Relaxed surfaces of CrV5F24 (P-1)

Miller indices refer to the conventional cell with roughly a = 7.2 Å, b = 11.2 Å, c = 5.4 Å, alpha = 104.6°, beta = 113.0°, gamma = 104.4°. A slab's termination, or an adsorbate's site, needn't be the most stable one. Unless it was free, the lattice is the bulk crystal's, which may come from another functional.

A (001) slab (3 Cr, 72 F and 15 V atoms, net moment 9 μB), relaxed in r2SCAN+rVV10:
90
Lattice="7.2199 0 0 -2.728 10.7861 0 0 0 26.9835" pbc="T T F"
F 5.712 1.048 7.281
F 1.246 2.027 7.276
F 2.405 4.752 7.279
F 5.174 5.569 7.282
F -0.961 8.272 7.282
F 1.856 9.187 7.271
F 3.609 2.067 8.352
F 5.96 3.401 8.379
F 0.279 5.683 8.382
F 2.671 7.057 8.396
F 4.176 9.283 8.39
F -0.663 10.615 8.352
V 5.425 1.645 8.869
V 1.809 1.663 8.864
V 2.086 5.276 8.891
V 5.693 5.266 8.896
V -1.221 8.852 8.883
Cr 2.385 8.858 8.888
F -0.005 1.244 9.383
F 1.545 3.501 9.37
F 3.886 4.849 9.395
F -1.788 7.078 9.401
F 0.586 8.426 9.371
F 2.101 10.636 9.375
F 2.326 1.281 10.467
F 5.045 2.156 10.475
F -0.98 4.829 10.475
F 1.746 5.831 10.487
F 2.923 8.461 10.492
F -1.543 9.43 10.478
F 6.346 0.085 11.89
F 0.306 2.777 11.893
F 3.045 3.641 11.898
F 4.17 6.298 11.895
F -0.282 7.251 11.882
F 0.88 9.891 11.889
F 1.483 0.096 12.978
F 3.827 1.441 13.002
F 5.372 3.705 12.993
F 0.534 5.091 13.004
F 2.051 7.304 13.001
F 4.431 8.648 12.973
V -0.05 3.302 13.5
V 3.562 3.291 13.508
Cr 0.257 6.881 13.492
V 3.867 6.881 13.492
V 0.564 10.461 13.483
V 4.172 10.471 13.475
F 6.634 1.535 13.982
F 1.759 2.88 14.006
F 3.303 5.114 14.01
F -1.538 6.458 13.983
F -0.02 8.672 13.979
F 2.361 10.058 13.99
F 2.936 0.2 15.09
F 4.116 2.891 15.093
F -0.366 3.872 15.095
F 0.796 6.512 15.102
F 3.563 7.464 15.088
F -2.531 10.121 15.085
F 5.417 0.82 16.509
F 0.916 1.696 16.516
F 2.057 4.333 16.505
F 4.81 5.302 16.492
F -1.233 7.931 16.497
F 1.494 8.933 16.508
F 3.247 1.732 17.6
F 5.632 3.127 17.609
F -0.073 5.336 17.612
F 2.302 6.684 17.582
F 3.848 8.914 17.589
F -1.031 10.262 17.613
V 1.432 1.313 18.12
V 5.036 1.331 18.115
V 1.734 4.91 18.1
Cr 5.348 4.904 18.096
V -1.573 8.486 18.093
V 2.04 8.496 18.087
F 6.853 0.909 18.632
F 1.177 3.148 18.631
F 3.558 4.48 18.593
F 5.062 6.705 18.587
F 0.235 8.08 18.602
F 1.774 10.362 18.604
F 1.995 0.949 19.708
F 4.75 1.928 19.702
F 5.878 4.576 19.712
F 1.475 5.49 19.701
F 2.56 8.193 19.701
F -1.891 9.01 19.704

A (001) slab (5 Cr, 120 F and 25 V atoms, net moment 15 μB), relaxed in r2SCAN+rVV10 with the first 54 atoms held:
150
Lattice="7.2199 0 0 -2.728 10.7861 0 0 0 36.1845" pbc="T T F"
F 6.631 1.535 13.978
F 1.758 2.877 14.003
F 3.3 5.115 14.008
F -1.538 6.455 13.979
F -0.024 8.672 13.976
F 2.362 10.054 13.986
F 2.94 0.196 15.092
F 4.112 2.896 15.096
F -0.363 3.867 15.097
F 0.792 6.514 15.103
F 3.567 7.461 15.09
F -2.533 10.122 15.086
F 5.404 0.828 16.492
F 0.929 1.688 16.498
F 2.049 4.349 16.494
F 4.824 5.296 16.481
F -1.24 7.943 16.487
F 1.504 8.914 16.488
F 3.254 1.756 17.598
F 5.64 3.138 17.608
F -0.066 5.355 17.605
F 2.316 6.695 17.576
F 3.858 8.933 17.581
F -1.015 10.275 17.606
V 1.444 1.339 18.109
V 5.052 1.349 18.101
V 1.749 4.929 18.092
Cr 5.359 4.929 18.092
V -1.553 8.508 18.083
V 2.055 8.519 18.075
F 6.861 0.924 18.603
F 1.182 3.162 18.609
F 3.564 4.503 18.58
F 5.079 6.72 18.576
F 0.244 8.102 18.587
F 1.785 10.369 18.579
F 1.994 0.943 19.697
F 4.739 1.915 19.698
F 5.895 4.562 19.704
F 1.45 5.508 19.691
F 2.569 8.169 19.686
F -1.906 9.03 19.692
F -0.069 2.397 21.094
F 2.706 3.343 21.081
F 3.862 5.99 21.087
F -0.613 6.962 21.088
F 0.559 9.661 21.093
F 3.304 10.522 21.099
F 3.522 1.185 22.209
F 5.036 3.402 22.205
F 0.198 4.743 22.176
F 1.74 6.981 22.182
F 4.087 8.323 22.206
F -1.591 10.59 22.198
F 5.712 1.05 7.282
F 1.247 2.028 7.276
F 2.403 4.752 7.281
F 5.175 5.569 7.284
F -0.961 8.271 7.282
F 1.856 9.187 7.271
F 3.609 2.067 8.353
F 5.96 3.401 8.381
F 0.279 5.683 8.384
F 2.671 7.057 8.398
F 4.176 9.283 8.391
F -0.663 10.615 8.352
V 5.426 1.645 8.87
V 1.809 1.663 8.864
V 2.086 5.276 8.893
V 5.693 5.266 8.898
V -1.22 8.852 8.883
Cr 2.385 8.858 8.887
F -0.005 1.244 9.384
F 1.545 3.5 9.372
F 3.886 4.849 9.397
F -1.788 7.079 9.402
F 0.587 8.426 9.371
F 2.102 10.636 9.375
F 2.326 1.281 10.468
F 5.044 2.156 10.476
F -0.981 4.831 10.478
F 1.746 5.83 10.489
F 2.923 8.459 10.492
F -1.543 9.43 10.478
F 6.348 0.083 11.888
F 0.304 2.778 11.893
F 3.045 3.642 11.898
F 4.169 6.299 11.894
F -0.28 7.25 11.881
F 0.879 9.892 11.887
F 1.483 0.098 12.979
F 3.829 1.441 13.004
F 5.372 3.707 12.996
F 0.535 5.09 13.006
F 2.051 7.306 13.003
F 4.432 8.648 12.974
V -0.051 3.302 13.501
V 3.561 3.291 13.508
Cr 0.257 6.881 13.491
V 3.867 6.881 13.491
V 0.564 10.461 13.482
V 4.172 10.471 13.474
V -0.368 2.976 22.693
Cr 3.242 2.976 22.693
V -0.063 6.566 22.676
V 3.549 6.556 22.684
V 0.207 10.183 22.702
V 3.818 10.173 22.71
F 6.286 1.21 23.211
F 1.447 2.552 23.182
F 2.963 4.767 23.178
F 5.347 6.151 23.189
F -0.331 8.416 23.181
F 2.015 9.76 23.205
F 3.779 2.607 24.304
F -0.67 3.558 24.29
F 0.453 6.216 24.286
F 3.194 7.08 24.292
F 4.371 9.774 24.296
F -0.109 10.751 24.297
F 5.041 0.427 25.706
F 0.576 1.399 25.693
F 1.752 4.027 25.695
F 4.48 5.027 25.707
F -1.546 7.702 25.708
F 1.173 8.576 25.716
F 2.912 1.431 26.813
F 5.286 2.779 26.782
F -0.387 5.009 26.788
F 1.954 6.357 26.812
F 3.503 8.614 26.801
F -1.331 10.008 26.81
Cr 1.113 0.999 27.297
V 4.719 1.005 27.302
V 1.412 4.582 27.291
V 5.025 4.591 27.286
V -1.927 8.212 27.315
V 1.689 8.194 27.32
F 6.542 0.574 27.794
F 0.827 2.801 27.787
F 3.22 4.174 27.801
F 4.758 6.456 27.803
F -0.111 7.79 27.831
F 1.433 10.028 27.832
F 1.643 0.671 28.914
F 4.46 1.586 28.903
F 5.544 4.288 28.9
F 1.095 5.105 28.903
F 2.252 7.829 28.908
F -2.214 8.808 28.903
